Relaxed surfaces of HgCd2Te3 (Cc)

Miller indices refer to the conventional cell with roughly a = 8.1 Å, b = 14.0 Å, c = 8.1 Å, beta = 109.5°. A slab's termination, or an adsorbate's site, needn't be the most stable one. Unless it was free, the lattice is the bulk crystal's, which may come from another functional.

A (010) slab (8 Cd, 4 Hg and 12 Te atoms), relaxed in r2SCAN+rVV10:
24
Lattice="7.9844 0 0 -2.6661 7.5299 0 0 0 25.9108" pbc="T T F"
Te -0.026 2.823 6.951
Te 2.641 6.604 6.955
Cd 7.678 0.21 7.847
Hg 2.332 3.991 7.831
Cd -1.249 3.701 9.307
Cd 1.415 7.458 9.317
Te 4.082 2.75 9.597
Te -1.236 6.513 9.614
Te 0.076 2.773 11.687
Te 2.717 6.541 11.709
Cd 2.74 3.72 11.913
Hg -2.606 7.479 11.97
Hg -1.273 3.714 13.941
Cd 1.406 7.485 13.998
Te 4.05 2.776 14.202
Te -1.257 6.538 14.224
Te 0.097 2.748 16.296
Te 2.749 6.515 16.314
Cd 2.748 3.693 16.594
Cd -2.582 7.466 16.604
Hg 3.665 0.226 18.08
Cd 6.345 3.975 18.064
Te 3.974 2.839 18.956
Te -1.359 6.588 18.96

A (101) slab (20 Cd, 10 Hg and 30 Te atoms), relaxed in r2SCAN+rVV10 with the first 12 atoms held:
60
Lattice="13.0435 0 0 0 13.8294 0 0 0 23.6117" pbc="T T F"
Te 4.894 1.156 11.799
Te 11.416 1.155 11.812
Cd 0.003 3.456 11.801
Cd 6.525 3.458 11.801
Te 4.894 5.76 11.812
Te 11.416 5.759 11.799
Hg 6.525 8.067 11.808
Cd 13.039 8.064 11.808
Te 4.889 10.379 11.801
Te 11.411 10.366 11.801
Hg 0.003 12.677 11.808
Cd 6.518 12.68 11.808
Te 11.298 1.156 6.939
Te 4.776 5.759 6.939
Te 4.745 1.154 6.984
Te 11.266 5.761 6.984
Te 4.749 10.363 6.979
Te 11.27 10.381 6.979
Cd 6.07 3.451 7.779
Cd 12.591 3.464 7.779
Cd 6.068 8.067 7.781
Hg 12.563 8.071 7.793
Hg 6.041 12.673 7.793
Cd 12.589 12.677 7.781
Hg 9.919 1.14 9.365
Cd 3.322 1.163 9.406
Hg 3.397 5.775 9.365
Cd 9.844 5.752 9.406
Cd 3.329 10.357 9.399
Cd 9.85 10.388 9.399
Te 8.207 3.442 9.532
Te 1.685 3.473 9.532
Te 1.679 8.055 9.538
Te 8.212 8.07 9.525
Te 1.69 12.674 9.525
Te 8.201 12.69 9.538
Te 1.685 3.447 14.071
Te 8.207 3.467 14.071
Te 1.676 8.065 14.076
Te 8.225 8.058 14.077
Te 1.704 12.686 14.077
Te 8.197 12.679 14.076
Hg 3.401 1.155 14.24
Cd 9.843 1.157 14.212
Cd 3.321 5.758 14.212
Hg 9.922 5.76 14.24
Cd 3.332 10.368 14.201
Cd 9.853 10.376 14.201
Cd 12.593 3.447 15.826
Cd 6.072 3.468 15.826
Cd 6.066 8.055 15.805
Hg 12.572 8.09 15.838
Hg 6.05 12.655 15.838
Cd 12.588 12.689 15.805
Te 11.271 1.153 16.626
Te 4.749 5.761 16.626
Te 4.747 10.35 16.625
Te 11.269 10.394 16.625
Te 4.783 1.154 16.663
Te 11.305 5.761 16.663

A (33-1) slab (20 Cd, 10 Hg and 30 Te atoms), relaxed in r2SCAN+rVV10 with the first 12 atoms held:
60
Lattice="7.9844 0 0 -0.0069 22.5898 0 0 0 23.6121" pbc="T T F"
Te 4.982 2.815 11.809
Cd 2.326 3.761 11.812
Te 2.326 6.581 11.8
Cd 7.654 7.526 11.809
Te 7.642 10.346 11.803
Cd 4.982 11.289 11.802
Te 4.99 14.11 11.803
Hg 2.322 15.06 11.805
Te 2.325 17.887 11.807
Hg 7.644 18.825 11.805
Te 7.643 21.652 11.809
Cd 4.98 22.584 11.802
Te 5.084 2.887 6.938
Te 7.74 21.714 6.94
Te 2.444 6.653 6.981
Te 7.76 10.424 6.985
Te 5.092 14.209 6.979
Te 2.438 17.967 6.98
Cd 5.351 0.254 7.764
Cd 2.691 4.015 7.783
Hg 0.054 7.792 7.798
Hg 5.377 11.575 7.785
Cd 2.697 15.333 7.794
Cd 0.039 19.086 7.782
Hg 6.22 3.685 9.36
Cd 3.614 7.481 9.396
Cd 0.94 11.245 9.41
Cd 6.25 15.018 9.405
Cd 3.587 18.795 9.401
Hg 0.877 22.527 9.364
Te 0.945 2.787 9.543
Te 6.284 6.54 9.543
Te 3.618 10.317 9.531
Te 0.941 14.081 9.525
Te 6.263 17.854 9.525
Te 3.599 21.627 9.53
Te 0.95 2.793 14.081
Te 6.263 6.565 14.079
Te 3.611 10.32 14.077
Te 0.951 14.065 14.079
Te 6.261 17.835 14.078
Te 3.615 21.612 14.075
Cd 6.257 3.733 14.201
Hg 3.541 7.47 14.239
Hg 0.897 11.208 14.248
Cd 6.261 14.999 14.208
Cd 3.589 18.777 14.222
Cd 0.942 22.547 14.217
Hg 5.39 0.267 15.823
Hg 2.712 4.02 15.839
Cd 0.017 7.783 15.845
Cd 5.354 11.553 15.838
Cd 2.706 15.314 15.819
Cd 0.039 19.072 15.815
Te 5.108 2.899 16.63
Te 5.102 14.191 16.633
Te 2.43 17.946 16.635
Te 7.766 21.707 16.631
Te 2.419 6.656 16.663
Te 7.746 10.416 16.675

A (13-3) slab (20 Cd, 10 Hg and 30 Te atoms), relaxed in r2SCAN+rVV10 with the first 12 atoms held:
60
Lattice="13.8275 0 0 -4.6065 13.0397 0 0 0 23.6163" pbc="T T F"
Te 10.94 0.82 11.811
Hg 5.568 1.359 11.804
Te 3.255 2.988 11.807
Cd 11.709 3.534 11.808
Te 9.408 5.165 11.815
Cd 4.033 5.698 11.808
Te 1.733 7.336 11.804
Cd 10.182 7.876 11.811
Te 7.877 9.505 11.801
Cd 2.491 10.053 11.807
Te 0.185 11.675 11.808
Hg 8.643 12.225 11.804
Te 9.296 5.127 6.936
Te 1.624 7.302 6.949
Te 10.801 0.774 6.983
Te 3.119 2.944 6.981
Te 7.74 9.454 6.989
Te 0.047 11.65 6.985
Cd 5.123 1.218 7.8
Cd 11.284 3.38 7.778
Cd 3.609 5.545 7.784
Cd 9.754 7.731 7.785
Hg 2.05 9.919 7.775
Hg 8.182 12.066 7.792
Cd 9.473 0.298 9.41
Cd 1.783 2.476 9.403
Hg 8.006 4.663 9.366
Hg 0.316 6.833 9.367
Cd 6.393 8.979 9.405
Cd -1.282 11.155 9.408
Te 7.159 1.935 9.531
Te -0.537 4.103 9.537
Te 5.623 6.254 9.54
Te -2.056 8.43 9.54
Te 4.078 10.613 9.54
Te -3.6 12.789 9.529
Te 7.153 1.917 14.085
Te -0.537 4.097 14.079
Te 5.61 6.279 14.08
Te -2.057 8.43 14.081
Te 4.088 10.599 14.077
Te -3.592 12.788 14.089
Cd 9.472 0.284 14.212
Cd 1.789 2.477 14.213
Cd 7.923 4.644 14.211
Hg 6.47 9.012 14.247
Cd -1.275 11.154 14.213
Hg 0.313 6.821 14.251
Hg 5.113 1.198 15.828
Hg 11.257 3.367 15.825
Cd 3.604 5.557 15.841
Cd 9.754 7.724 15.836
Cd 2.073 9.903 15.836
Cd 8.213 12.077 15.833
Te 10.807 0.757 16.636
Te 3.128 2.949 16.636
Te 9.268 5.118 16.632
Te 0.06 11.627 16.636
Te 1.61 7.298 16.677
Te 7.763 9.469 16.675
